Relaxed structures from a DFT study of F on C's site in SiC (P63mc)

They can include metastable forms and reference structures, such as a clean host or a free molecule. Learned potentials proposed many of the starting structures, and made any amorphous part.

A periodic cell (C91FSi92, charge -1), relaxed in r2SCAN:
184
Lattice="1.5389 7.9964 10.0772 10.7724 7.9964 0 -9.2335 10.6619 0" pbc="T T T"
Si -1.524 2.652 0.032
Si -3.084 5.32 0.007
Si -0.007 5.321 0.004
Si 6.149 5.339 0.01
Si -4.624 7.987 0
Si 7.689 7.997 0.003
Si -3.085 10.657 0.005
Si 6.151 10.659 -0.001
Si -1.541 13.328 0.001
Si 1.542 18.669 0.023
C 1.63 2.709 1.801
C -0.005 5.324 1.893
C 3.1 5.347 1.875
C -4.625 7.987 1.889
C -1.548 7.986 1.89
C 1.536 7.99 1.887
C 4.618 8.001 1.887
C 7.697 8.006 1.89
C 9.28 10.647 1.946
C -6.147 10.657 1.867
C -3.079 10.658 1.892
C -0.002 10.654 1.879
C 3.071 10.659 1.882
C 6.157 10.661 1.888
C -4.587 13.333 1.876
C -1.527 13.332 1.887
C 1.535 13.318 1.868
C 4.606 13.325 1.879
C 7.692 13.316 1.899
C -3.068 16.002 1.893
C 0.005 16.002 1.882
C 3.074 15.99 1.877
C 1.561 18.692 1.929
Si -1.538 4.427 2.533
Si 1.564 4.465 2.482
Si -3.086 7.1 2.52
Si -0.005 7.103 2.517
Si 3.079 7.115 2.515
Si 6.157 7.114 2.524
Si -4.618 9.766 2.517
Si -1.539 9.765 2.514
Si 1.531 9.767 2.514
Si 4.61 9.774 2.516
Si 7.7 9.777 2.535
Si -6.112 12.438 2.479
Si -3.061 12.437 2.517
Si 0.002 12.43 2.514
Si 3.069 12.434 2.514
Si 6.144 12.437 2.518
Si -4.605 15.108 2.516
Si -1.529 15.107 2.535
Si 1.536 15.093 2.511
Si 4.602 15.101 2.53
Si 0.007 17.787 2.534
Si 3.085 17.774 2.521
Si 1.709 20.507 2.555
C 1.544 4.466 4.372
C -0.018 7.091 4.412
C 3.064 7.106 4.409
C -4.622 9.762 4.41
C -1.552 9.757 4.41
C 1.516 9.761 4.411
C 4.571 9.762 4.411
C 7.582 9.773 4.426
C -6.11 12.425 4.37
C -3.073 12.425 4.41
C -0.009 12.418 4.411
C 3.067 12.424 4.41
C 6.131 12.437 4.414
C 9.222 12.406 4.434
C 1.526 15.047 4.386
C -4.619 15.099 4.408
C -1.539 15.084 4.424
C 4.586 15.102 4.419
C 7.679 15.094 4.415
C -0.084 17.737 4.393
C -3.099 17.761 4.416
C 3.119 17.772 4.384
Si 3.09 21.307 4.844
F 0.856 20.213 4.889
Si 0 5.314 5.038
Si -1.554 7.984 5.039
Si 1.522 7.985 5.034
Si 4.598 7.987 5.036
Si -3.087 10.65 5.036
Si -0.02 10.649 5.037
Si 3.046 10.653 5.037
Si 6.076 10.665 5.042
Si -4.606 13.321 5.026
Si -1.541 13.316 5.038
Si 1.527 13.306 5.035
Si 4.593 13.336 5.033
Si 7.664 13.329 5.048
Si -6.157 15.991 5.026
Si -3.073 15.979 5.035
Si 6.125 15.984 5.036
Si -1.568 18.645 5.043
Si 4.613 18.657 5.026
Si 0.037 15.98 5.075
Si 2.996 16.006 5.081
Si 8.965 10.719 5.17
Si 1.513 18.004 5.288
C 3.022 21.3 6.81
C 1.524 7.989 6.923
C -0.015 10.648 6.928
C -3.09 10.652 6.927
C 3.057 10.653 6.926
C 6.126 10.656 6.929
C -4.633 13.317 6.913
C -1.556 13.303 6.93
C 1.525 13.314 6.931
C 4.604 13.316 6.92
C 7.67 13.331 6.934
C 10.76 13.322 6.922
C -6.175 15.984 6.913
C -3.095 15.981 6.923
C 6.147 15.993 6.925
C 9.224 15.984 6.929
C -4.631 18.647 6.923
C -1.552 18.648 6.931
C 4.6 18.655 6.916
C -0.05 15.947 6.963
C 3.104 15.953 6.966
C 1.511 18.663 7.012
C -0.081 21.349 6.993
Si 4.6 11.549 7.545
Si 1.525 16.841 7.501
Si -4.63 16.866 7.55
Si 3.05 19.548 7.528
Si 1.516 22.2 7.529
Si 4.577 22.19 7.503
Si -0.011 8.877 7.566
Si 3.065 8.875 7.552
Si -1.551 11.535 7.566
Si 1.52 11.541 7.558
Si 7.638 11.57 7.6
Si -3.091 14.204 7.555
Si -0.025 14.194 7.572
Si 3.072 14.2 7.568
Si 6.133 14.223 7.555
Si 9.22 14.21 7.558
Si -7.706 16.877 7.558
Si -1.555 16.86 7.567
Si 4.607 16.872 7.561
Si 7.684 16.876 7.556
Si -3.091 19.538 7.557
Si -0.023 19.544 7.581
Si 6.14 19.539 7.55
C 3.077 8.881 9.443
C 4.629 11.559 9.425
C 6.151 14.222 9.448
C -4.624 16.871 9.444
C 1.53 16.859 9.446
C -3.081 19.546 9.449
C 3.072 19.546 9.432
C 6.149 19.542 9.447
C 1.535 22.207 9.43
C 4.598 22.202 9.416
C -1.535 11.537 9.469
C 1.535 11.543 9.453
C -3.086 14.206 9.453
C -0.008 14.199 9.465
C 3.071 14.201 9.462
C 9.228 14.215 9.452
C -1.549 16.877 9.462
C 4.609 16.882 9.456
C 7.689 16.88 9.451
C 10.772 16.878 9.465
C -0.013 19.546 9.467
C -1.551 22.223 9.475
C 3.073 24.883 9.456
Si 3.098 10.669 10.033
Si 4.619 13.328 10.068
Si 0 15.985 10.074
Si 3.063 15.987 10.071
Si 6.148 15.996 10.076
Si 1.534 18.639 10.058
Si -4.619 18.651 10.064
Si 4.605 18.658 10.069
Si -3.08 21.325 10.073
Si 3.069 21.313 10.06
Si 6.14 21.319 10.064
Si 1.535 23.985 10.075
Si 4.608 23.979 10.066

A periodic cell (C91FSi92, atomic moments summing to 0.3 μB), relaxed in r2SCAN:
184
Lattice="1.5389 7.9964 10.0772 10.7724 7.9964 0 -9.2335 10.6619 0" pbc="T T T"
Si 0 0.018 0.017
Si -1.527 2.658 0.017
Si -3.086 5.323 0.005
Si 6.153 5.338 0.004
Si -4.627 7.989 0.002
Si -1.552 7.984 0.011
Si 1.535 7.989 0.008
Si 4.613 8.001 0.001
Si 7.694 7.997 0.004
Si -3.09 10.655 0.007
Si -0.007 10.654 0.002
Si 6.152 10.659 0.003
C 1.624 2.715 1.804
C -0.003 5.33 1.883
C 3.093 5.349 1.873
C -4.623 7.99 1.891
C -1.548 7.988 1.896
C 1.535 7.992 1.893
C 4.618 8.001 1.889
C 7.698 7.998 1.898
C -6.159 10.658 1.884
C -3.086 10.655 1.893
C -0.009 10.655 1.889
C 3.07 10.66 1.884
C 6.159 10.661 1.891
C 9.264 10.658 1.924
C -4.597 13.331 1.878
C -1.537 13.325 1.885
C 1.533 13.324 1.881
C 4.607 13.326 1.882
C 7.693 13.322 1.896
C -3.076 15.996 1.892
C 0.001 15.996 1.888
C 3.071 15.993 1.889
C 1.549 18.69 1.926
Si -1.536 4.434 2.525
Si 1.56 4.468 2.487
Si -3.086 7.101 2.526
Si -0.006 7.103 2.523
Si 3.08 7.115 2.518
Si 6.153 7.108 2.522
Si -4.625 9.767 2.522
Si -1.549 9.765 2.524
Si 1.531 9.77 2.519
Si 4.611 9.774 2.518
Si 7.703 9.774 2.527
Si 10.916 9.861 2.507
Si -6.125 12.443 2.487
Si -3.073 12.435 2.517
Si -0.003 12.434 2.516
Si 3.069 12.436 2.514
Si 6.148 12.438 2.517
Si -4.615 15.106 2.514
Si -1.54 15.101 2.519
Si 1.534 15.099 2.516
Si 4.608 15.102 2.518
Si 0.004 17.774 2.527
Si 3.069 17.775 2.521
C 1.546 4.477 4.377
C -0.014 7.096 4.417
C 3.07 7.11 4.41
C -4.637 9.764 4.416
C -1.554 9.764 4.418
C 1.518 9.765 4.412
C 4.582 9.767 4.412
C 7.614 9.753 4.418
C -6.126 12.427 4.379
C -3.082 12.426 4.411
C -0.009 12.429 4.412
C 3.066 12.432 4.41
C 6.136 12.437 4.412
C 9.234 12.415 4.422
C -4.625 15.098 4.409
C -1.564 15.074 4.414
C 1.525 15.091 4.413
C 4.601 15.104 4.414
C 7.682 15.096 4.421
C -0.06 17.702 4.422
C -3.102 17.757 4.416
C 3.048 17.785 4.423
F 0.891 20.047 4.907
Si 3.101 21.342 4.891
Si 0.004 5.319 5.04
Si -1.549 7.989 5.044
Si 1.527 7.989 5.038
Si 4.599 7.993 5.04
Si -3.093 10.652 5.039
Si -0.016 10.653 5.04
Si 3.052 10.655 5.036
Si 6.099 10.662 5.043
Si -4.615 13.323 5.031
Si -1.552 13.305 5.04
Si 1.528 13.314 5.037
Si 4.599 13.326 5.036
Si -0.033 15.938 5.049
Si -6.157 15.996 5.032
Si -3.092 15.98 5.039
Si 6.142 15.989 5.043
Si -1.581 18.633 5.05
Si 4.606 18.666 5.039
Si 7.672 13.32 5.053
Si 3.059 15.977 5.052
Si 8.943 10.757 5.184
Si 1.466 18.376 5.176
C 3.035 21.296 6.845
C 1.529 7.99 6.926
C -3.091 10.655 6.929
C -0.011 10.656 6.928
C 3.064 10.658 6.923
C 6.132 10.657 6.927
C -4.629 13.318 6.918
C -1.552 13.312 6.929
C 1.528 13.32 6.926
C 4.609 13.326 6.92
C 7.68 13.332 6.938
C 10.762 13.32 6.926
C -6.17 15.986 6.919
C -3.09 15.982 6.926
C -0.02 15.968 6.938
C 3.069 15.978 6.937
C 6.143 15.993 6.928
C 9.226 15.99 6.931
C -1.554 18.648 6.934
C -4.628 18.651 6.926
C 4.602 18.653 6.923
C 1.516 18.604 6.988
C -0.047 21.326 6.991
Si 4.606 11.551 7.547
Si 3.059 19.541 7.543
Si 1.529 22.2 7.543
Si 4.587 22.195 7.516
Si -0.006 8.881 7.562
Si 3.068 8.879 7.555
Si -1.55 11.539 7.564
Si 1.527 11.545 7.556
Si 7.654 11.563 7.583
Si -3.09 14.205 7.558
Si -0.016 14.198 7.565
Si 3.071 14.202 7.561
Si 6.144 14.222 7.561
Si 9.224 14.216 7.562
Si 1.523 16.833 7.593
Si -7.702 16.879 7.56
Si -4.629 16.871 7.553
Si -1.553 16.866 7.565
Si 4.606 16.875 7.56
Si 7.686 16.876 7.56
Si -3.096 19.545 7.562
Si -0.023 19.532 7.591
Si 6.144 19.542 7.556
C 3.077 8.889 9.447
C 1.539 11.548 9.448
C 4.633 11.566 9.422
C -4.623 16.876 9.448
C 3.067 19.545 9.442
C 1.537 22.21 9.443
C 4.601 22.207 9.43
C -1.539 11.542 9.463
C -3.087 14.209 9.453
C -0.011 14.207 9.456
C 3.072 14.212 9.454
C 6.156 14.224 9.451
C 9.232 14.217 9.456
C -1.548 16.874 9.458
C 1.528 16.863 9.475
C 4.608 16.88 9.454
C 7.692 16.881 9.455
C 10.77 16.882 9.46
C -3.084 19.547 9.455
C -0.012 19.54 9.468
C 6.15 19.542 9.45
C -1.548 22.222 9.466
C 3.075 24.888 9.46
Si 3.102 10.677 10.035
Si 1.531 13.323 10.073
Si 4.622 13.333 10.066
Si -4.624 18.654 10.071
Si 4.608 18.658 10.072
Si -3.079 21.329 10.072
Si -0.005 21.325 10.075
Si 3.07 21.32 10.069
Si 6.142 21.32 10.068
Si 1.538 23.99 10.075
Si 4.609 23.986 10.07

A periodic cell (C91FSi92, charge +2, atomic moments summing to 0.4 μB), relaxed in r2SCAN:
184
Lattice="1.5389 7.9964 10.0772 10.7724 7.9964 0 -9.2335 10.6619 0" pbc="T T T"
Si -3.082 5.331 0.001
Si 6.153 5.337 0.004
Si -4.619 7.993 0.001
Si -1.546 7.99 0.008
Si 1.539 7.991 0.006
Si -3.084 10.657 0.006
Si -0.004 10.658 0.006
Si 3.075 10.659 0.001
Si -1.542 13.326 0.004
Si 1.534 13.324 0.002
Si 4.615 13.324 -0.001
Si -0.004 15.991 -0.001
Si 3.076 15.991 -0.001
C 1.571 2.682 1.844
C -0.002 5.327 1.891
C 3.084 5.334 1.883
C -4.62 7.994 1.889
C -1.543 7.992 1.894
C 1.537 7.993 1.891
C 4.617 7.999 1.887
C 7.694 7.997 1.889
C -6.158 10.66 1.89
C -3.081 10.66 1.891
C -0.002 10.661 1.89
C 3.075 10.662 1.887
C 6.158 10.662 1.887
C 9.241 10.659 1.896
C -4.612 13.329 1.886
C -1.537 13.329 1.889
C 1.537 13.328 1.887
C 4.614 13.327 1.887
C 7.695 13.322 1.892
C -3.077 15.996 1.89
C 0 15.996 1.888
C 3.074 15.995 1.889
C 1.541 18.664 1.895
Si 10.809 9.794 2.27
Si -1.54 4.447 2.515
Si 1.548 4.459 2.494
Si -3.082 7.106 2.519
Si -0.002 7.109 2.52
Si 3.079 7.112 2.516
Si 6.15 7.108 2.52
Si -4.616 9.768 2.52
Si -1.541 9.771 2.52
Si 1.536 9.772 2.519
Si 4.612 9.774 2.517
Si 7.686 9.767 2.511
Si -6.136 12.436 2.496
Si -3.073 12.436 2.517
Si 0 12.436 2.522
Si 3.076 12.438 2.52
Si 6.151 12.438 2.518
Si -4.613 15.107 2.516
Si -1.542 15.103 2.519
Si 1.536 15.102 2.52
Si 4.615 15.102 2.518
Si -0.011 17.767 2.512
Si 3.083 17.766 2.516
F 1.846 20.612 4.088
C 1.545 4.459 4.399
C -0.006 7.099 4.414
C 3.075 7.114 4.411
C -4.625 9.773 4.414
C -1.544 9.768 4.413
C 1.531 9.769 4.413
C 4.602 9.77 4.412
C 7.662 9.757 4.408
C -6.138 12.434 4.4
C -3.073 12.432 4.411
C -0.002 12.434 4.415
C 3.072 12.437 4.414
C 6.148 12.438 4.414
C 9.234 12.428 4.418
C -4.617 15.104 4.413
C -1.549 15.094 4.414
C 1.533 15.1 4.417
C 4.613 15.105 4.413
C 7.691 15.103 4.414
C -3.086 17.767 4.415
C -0.033 17.75 4.41
C 3.068 17.776 4.418
Si -0.002 5.336 5.049
Si -1.543 7.995 5.04
Si 1.532 7.997 5.037
Si 4.611 7.998 5.039
Si -3.08 10.656 5.04
Si -0.006 10.657 5.037
Si 3.065 10.661 5.037
Si 6.114 10.669 5.043
Si -4.584 13.331 5.04
Si -1.538 13.318 5.041
Si 1.535 13.319 5.041
Si 4.606 13.327 5.038
Si 7.671 13.34 5.046
Si -6.135 16.018 5.039
Si -3.08 15.991 5.042
Si -0.015 15.954 5.048
Si 3.075 15.967 5.048
Si 6.151 15.992 5.041
Si -1.563 18.646 5.053
Si 4.621 18.653 5.05
Si 3.289 21.445 5.084
Si 8.995 10.756 5.156
Si 1.5 18.403 5.157
C 1.534 7.995 6.925
C -3.082 10.66 6.927
C -0.005 10.66 6.926
C 3.073 10.661 6.924
C 6.149 10.659 6.927
C -4.62 13.323 6.925
C -1.545 13.322 6.928
C 1.535 13.325 6.928
C 4.614 13.328 6.924
C 7.691 13.328 6.931
C 10.77 13.325 6.927
C -6.16 15.992 6.925
C -3.083 15.99 6.928
C -0.007 15.984 6.933
C 3.074 15.989 6.933
C 6.153 15.993 6.927
C 9.231 15.991 6.927
C -4.621 18.656 6.926
C -1.546 18.654 6.931
C 4.612 18.657 6.928
C 3.056 21.311 6.901
C 1.528 18.645 6.968
C -0.016 21.321 6.968
Si 3.074 8.884 7.549
Si 1.533 11.549 7.55
Si 4.611 11.554 7.548
Si -0.005 8.884 7.553
Si -1.543 11.547 7.556
Si 7.662 11.565 7.585
Si -3.079 14.214 7.561
Si -0.007 14.204 7.562
Si 3.075 14.208 7.56
Si 6.15 14.22 7.559
Si 9.229 14.22 7.56
Si 1.533 16.845 7.589
Si -7.697 16.885 7.557
Si -4.618 16.881 7.56
Si -1.547 16.873 7.565
Si 4.616 16.876 7.562
Si 7.692 16.88 7.559
Si -3.088 19.544 7.562
Si -0.021 19.535 7.581
Si 3.082 19.534 7.563
Si 6.157 19.542 7.561
Si 1.53 22.223 7.562
Si 4.627 22.218 7.562
C 3.078 8.884 9.445
C 1.538 11.551 9.446
C 4.627 11.557 9.437
C 3.072 19.546 9.447
C 1.537 22.209 9.447
C 4.61 22.209 9.448
C -1.543 11.55 9.454
C -3.081 14.213 9.454
C -0.003 14.212 9.456
C 3.077 14.213 9.453
C 6.155 14.219 9.451
C 9.233 14.215 9.453
C -4.62 16.878 9.453
C -1.542 16.878 9.456
C 1.535 16.872 9.468
C 4.612 16.88 9.453
C 7.692 16.881 9.453
C 10.771 16.881 9.451
C -3.081 19.546 9.454
C -0.006 19.544 9.46
C 6.151 19.545 9.452
C -1.543 22.216 9.465
C 3.075 24.875 9.452
Si 1.538 7.992 10.049
Si -0.005 10.665 10.05
Si 3.095 10.672 10.026
Si 1.537 13.329 10.073
Si 4.62 13.332 10.07
Si 6.153 15.994 10.076
Si 9.228 15.992 10.072
Si -4.617 18.654 10.072
Si 7.69 18.657 10.074
Si -3.078 21.322 10.075

A periodic cell (C91FSi92, charge +3), relaxed in r2SCAN:
184
Lattice="1.5389 7.9964 10.0772 10.7724 7.9964 0 -9.2335 10.6619 0" pbc="T T T"
Si 6.153 5.336 0
Si -1.546 7.993 0.001
Si 1.542 7.994 0.002
Si -0.002 10.662 0.002
Si -1.539 13.324 0.001
Si 1.537 13.324 0
C 1.548 2.671 1.881
C -0.002 5.329 1.889
C 3.075 5.328 1.885
C -4.619 7.995 1.883
C -1.541 7.994 1.886
C 1.537 7.995 1.887
C 4.616 7.996 1.885
C 7.694 7.996 1.889
C -6.157 10.66 1.888
C -3.079 10.661 1.884
C -0.002 10.662 1.884
C 3.076 10.662 1.885
C 6.157 10.661 1.885
C 9.227 10.666 1.889
C -4.62 13.326 1.887
C -1.54 13.327 1.885
C 1.537 13.326 1.885
C 4.614 13.326 1.885
C 7.692 13.325 1.885
C -3.079 15.993 1.886
C 0.001 15.994 1.886
C 3.075 15.992 1.885
C 1.539 18.651 1.891
Si 10.776 9.778 2.175
Si -1.542 4.46 2.502
Si 1.537 4.46 2.505
Si -3.08 7.11 2.511
Si -0.002 7.114 2.515
Si 3.077 7.11 2.512
Si 6.148 7.106 2.515
Si -4.612 9.768 2.515
Si -1.54 9.772 2.514
Si 1.537 9.773 2.514
Si 4.612 9.772 2.512
Si 7.68 9.766 2.501
Si -6.143 12.428 2.505
Si -3.076 12.435 2.513
Si -0.002 12.437 2.518
Si 3.076 12.437 2.517
Si 6.15 12.44 2.513
Si -4.617 15.105 2.513
Si -1.543 15.101 2.513
Si 1.538 15.098 2.515
Si 4.619 15.101 2.512
Si -0.014 17.762 2.502
Si 3.092 17.758 2.503
C 1.531 4.443 4.405
C -0.002 7.105 4.409
C 3.075 7.11 4.407
C -4.621 9.775 4.41
C -1.54 9.772 4.408
C 1.537 9.771 4.408
C 4.613 9.768 4.408
C 7.704 9.765 4.404
C -6.169 12.432 4.405
C -3.081 12.435 4.408
C -0.005 12.436 4.411
C 3.074 12.437 4.411
C 6.151 12.439 4.411
C 9.235 12.447 4.405
C -4.619 15.104 4.409
C -1.547 15.102 4.408
C 1.536 15.098 4.413
C 4.622 15.101 4.408
C 7.694 15.111 4.407
C -3.076 17.77 4.411
C -0.006 17.776 4.405
C 3.084 17.768 4.405
F 1.654 20.555 4.461
Si -1.539 8.001 5.035
Si 1.536 8 5.033
Si 4.614 7.995 5.036
Si -3.076 10.658 5.036
Si -0.002 10.659 5.032
Si 3.07 10.662 5.033
Si 6.116 10.673 5.043
Si -4.594 13.334 5.041
Si -1.54 13.32 5.037
Si 1.534 13.315 5.037
Si 4.607 13.324 5.038
Si 7.661 13.358 5.044
Si -0.011 15.946 5.047
Si 3.087 15.944 5.046
Si -6.137 16.012 5.039
Si -3.08 15.993 5.039
Si 6.155 15.996 5.038
Si 0.001 5.349 5.05
Si 8.978 10.818 5.144
Si -1.556 18.649 5.054
Si 4.632 18.652 5.052
Si 3.255 21.432 5.108
Si 1.542 18.326 5.156
C 1.537 7.998 6.922
C -3.079 10.66 6.923
C -0.002 10.662 6.922
C 3.076 10.661 6.922
C 6.153 10.659 6.926
C -4.62 13.324 6.924
C -1.544 13.325 6.924
C 1.537 13.327 6.925
C 4.617 13.327 6.924
C 7.693 13.329 6.926
C 10.77 13.33 6.926
C -6.159 15.993 6.924
C -3.082 15.99 6.924
C -0.004 15.987 6.928
C 3.078 15.988 6.928
C 6.156 15.992 6.923
C 9.231 15.993 6.922
C -4.619 18.656 6.922
C -1.544 18.655 6.926
C 1.537 18.661 6.933
C 4.616 18.655 6.925
C 0.004 21.32 6.931
C 3.066 21.318 6.922
Si -0.005 8.886 7.544
Si 3.077 8.885 7.544
Si -1.542 11.548 7.549
Si 1.536 11.55 7.544
Si 4.61 11.553 7.55
Si 7.662 11.569 7.581
Si -3.078 14.214 7.558
Si -0.005 14.203 7.558
Si 3.078 14.205 7.559
Si 6.15 14.22 7.559
Si 9.23 14.225 7.559
Si 1.537 16.839 7.585
Si -7.694 16.888 7.552
Si -4.616 16.882 7.557
Si -1.548 16.872 7.561
Si 4.622 16.875 7.562
Si 7.694 16.881 7.556
Si -3.089 19.543 7.56
Si -0.023 19.534 7.564
Si 3.096 19.538 7.564
Si 6.162 19.543 7.56
Si 1.54 22.233 7.564
Si 4.635 22.222 7.57
C 3.08 8.884 9.444
C -1.546 11.553 9.448
C 1.539 11.553 9.444
C 4.624 11.554 9.446
C -3.082 14.214 9.449
C -4.62 16.879 9.45
C -1.541 16.88 9.45
C 10.769 16.881 9.445
C -0.001 19.546 9.444
C 3.074 19.546 9.445
C 6.152 19.545 9.45
C 1.537 22.21 9.446
C 3.075 24.871 9.449
C -0.002 14.214 9.451
C 3.077 14.214 9.451
C 6.155 14.216 9.45
C 9.233 14.216 9.451
C 1.537 16.88 9.458
C 4.615 16.88 9.45
C 7.694 16.881 9.451
C -3.08 19.545 9.45
C -1.539 22.211 9.457
C 4.613 22.209 9.451
Si 1.538 7.988 10.025
Si -0.01 10.669 10.025
Si 3.088 10.669 10.024
Si -1.544 13.332 10.071
Si 1.537 13.333 10.07
Si 4.618 13.332 10.073
Si -3.08 15.991 10.073
Si 6.154 15.992 10.073
Si 9.227 15.992 10.068
Si -4.614 18.653 10.069
Si -1.542 18.654 10.076
Si 4.616 18.655 10.076
Si 7.689 18.656 10.071
Si -3.078 21.319 10.076
Si 6.156 21.319 10.075
Si 1.534 23.986 10.073
Si 4.618 23.986 10.073

A periodic cell (C91FSi92, charge +1), relaxed in r2SCAN:
184
Lattice="1.5389 7.9964 10.0772 10.7724 7.9964 0 -9.2335 10.6619 0" pbc="T T T"
Si -0.009 0.019 0.009
Si 1.52 2.659 0.009
Si 3.078 5.322 0.001
Si -1.541 7.991 0.004
Si 1.545 7.985 0.009
Si -6.16 10.667 0.004
Si 3.08 10.657 0.002
Si 4.621 13.331 0.003
Si 3.078 16.006 0.007
C 9.141 10.712 1.808
C 1.498 2.66 1.926
C -0.003 5.331 1.885
C 3.073 5.323 1.894
C -4.624 8.004 1.884
C -1.542 7.995 1.888
C 1.54 7.991 1.893
C 4.612 7.99 1.886
C 7.688 7.994 1.881
C -6.164 10.668 1.902
C -3.079 10.664 1.883
C -0.002 10.662 1.883
C 3.069 10.66 1.885
C 6.123 10.668 1.868
C -4.623 13.328 1.884
C -1.539 13.33 1.876
C 1.536 13.33 1.883
C 4.61 13.331 1.886
C 7.67 13.347 1.869
C -3.078 15.988 1.879
C -0.002 15.998 1.886
C 3.07 16.005 1.892
C 1.52 18.695 1.925
Si 1.532 4.437 2.518
Si -1.57 4.476 2.48
Si -3.087 7.117 2.512
Si -0.002 7.107 2.518
Si 3.076 7.102 2.521
Si 6.152 7.103 2.512
Si -4.617 9.775 2.514
Si -1.539 9.773 2.513
Si 1.534 9.77 2.517
Si 4.601 9.77 2.512
Si 7.646 9.779 2.478
Si 10.621 9.859 2.492
Si -6.163 12.444 2.52
Si -3.074 12.44 2.51
Si -0.001 12.439 2.512
Si 3.074 12.437 2.515
Si 6.145 12.442 2.51
Si -4.615 15.103 2.514
Si -1.539 15.105 2.51
Si 1.536 15.104 2.514
Si 4.615 15.107 2.515
Si -0.003 17.776 2.512
Si 3.069 17.778 2.523
C 1.533 4.406 4.426
C 0.004 7.097 4.411
C 3.077 7.097 4.416
C -4.603 9.766 4.408
C -1.535 9.766 4.406
C 1.535 9.765 4.411
C 4.6 9.767 4.407
C 7.641 9.766 4.369
C -6.076 12.43 4.422
C -3.046 12.434 4.406
C 0.009 12.434 4.406
C 3.08 12.431 4.41
C 6.153 12.431 4.404
C 9.213 12.48 4.372
C -4.601 15.103 4.414
C -1.529 15.11 4.407
C 1.546 15.095 4.411
C 4.634 15.083 4.411
C 7.691 15.109 4.405
C 3.123 17.711 4.423
C -3.07 17.769 4.41
C 0.026 17.794 4.421
Si 9.176 10.69 4.873
F 2.182 20.077 4.883
Si -0.013 5.327 5.037
Si -1.538 7.991 5.031
Si 1.537 7.992 5.037
Si 4.618 7.996 5.036
Si -3.065 10.655 5.032
Si 0.001 10.656 5.031
Si 3.069 10.655 5.036
Si 6.133 10.66 5.027
Si -4.549 13.331 5.042
Si -1.518 13.326 5.031
Si 1.544 13.314 5.036
Si 4.62 13.311 5.035
Si 7.679 13.339 5.026
Si 3.105 15.935 5.043
Si -6.134 15.996 5.05
Si -3.066 15.999 5.039
Si 0.009 15.973 5.046
Si 6.163 15.986 5.037
Si -1.545 18.671 5.036
Si 4.657 18.637 5.051
Si 1.605 18.402 5.16
Si 3.336 21.392 5.162
C 0.046 21.296 6.829
C 1.539 7.995 6.925
C -3.077 10.658 6.916
C -0.003 10.658 6.919
C 3.077 10.656 6.925
C 6.159 10.655 6.915
C -4.596 13.332 6.93
C -1.531 13.329 6.915
C 1.544 13.32 6.924
C 4.622 13.315 6.924
C 7.699 13.32 6.911
C 10.776 13.324 6.919
C -6.144 15.996 6.936
C -3.07 15.998 6.926
C 0.008 15.983 6.931
C 3.088 15.973 6.932
C 6.159 15.985 6.924
C 9.233 15.985 6.918
C -4.613 18.66 6.925
C -1.534 18.658 6.918
C 4.63 18.65 6.93
C 1.558 18.615 6.973
C 3.127 21.331 6.976
Si -0.003 8.88 7.549
Si 7.713 11.535 7.513
Si -1.544 11.553 7.54
Si 9.232 14.21 7.55
Si 0.005 19.54 7.537
Si 1.548 22.212 7.537
Si 3.077 8.883 7.558
Si 1.538 11.544 7.553
Si 4.616 11.541 7.558
Si -3.061 14.222 7.558
Si 0.005 14.203 7.559
Si 3.085 14.197 7.562
Si 6.158 14.205 7.554
Si 1.548 16.835 7.599
Si -7.692 16.885 7.559
Si -4.606 16.891 7.563
Si -1.531 16.88 7.557
Si 4.625 16.867 7.565
Si 7.697 16.876 7.552
Si -3.075 19.546 7.556
Si 3.106 19.531 7.586
Si 6.168 19.548 7.56
Si 4.66 22.232 7.599
C 1.53 11.548 9.447
C -1.565 11.563 9.42
C -3.08 14.226 9.447
C 6.155 14.207 9.448
C 9.231 14.213 9.442
C -1.534 16.883 9.449
C 7.691 16.879 9.447
C 10.764 16.885 9.444
C 0.005 19.547 9.434
C 6.148 19.552 9.447
C -1.53 22.202 9.424
C 1.54 22.21 9.434
C 3.073 8.885 9.458
C 4.609 11.542 9.458
C 0.001 14.213 9.452
C 3.082 14.208 9.454
C -4.617 16.889 9.457
C 1.544 16.868 9.472
C 4.617 16.876 9.455
C -3.079 19.545 9.451
C 3.081 19.544 9.46
C 4.625 22.223 9.472
C 3.075 24.888 9.459
Si -0.033 10.677 10.029
Si -1.549 13.333 10.062
Si 1.541 13.323 10.071
Si 7.696 13.32 10.063
Si -3.078 16 10.075
Si 6.156 15.985 10.075
Si 9.23 15.988 10.066
Si -1.538 18.66 10.07
Si 1.539 18.654 10.076
Si 7.683 18.661 10.06
Si -3.076 21.321 10.067
Si 0.004 21.321 10.064
Si 3.08 21.327 10.075
Si 1.536 23.991 10.069
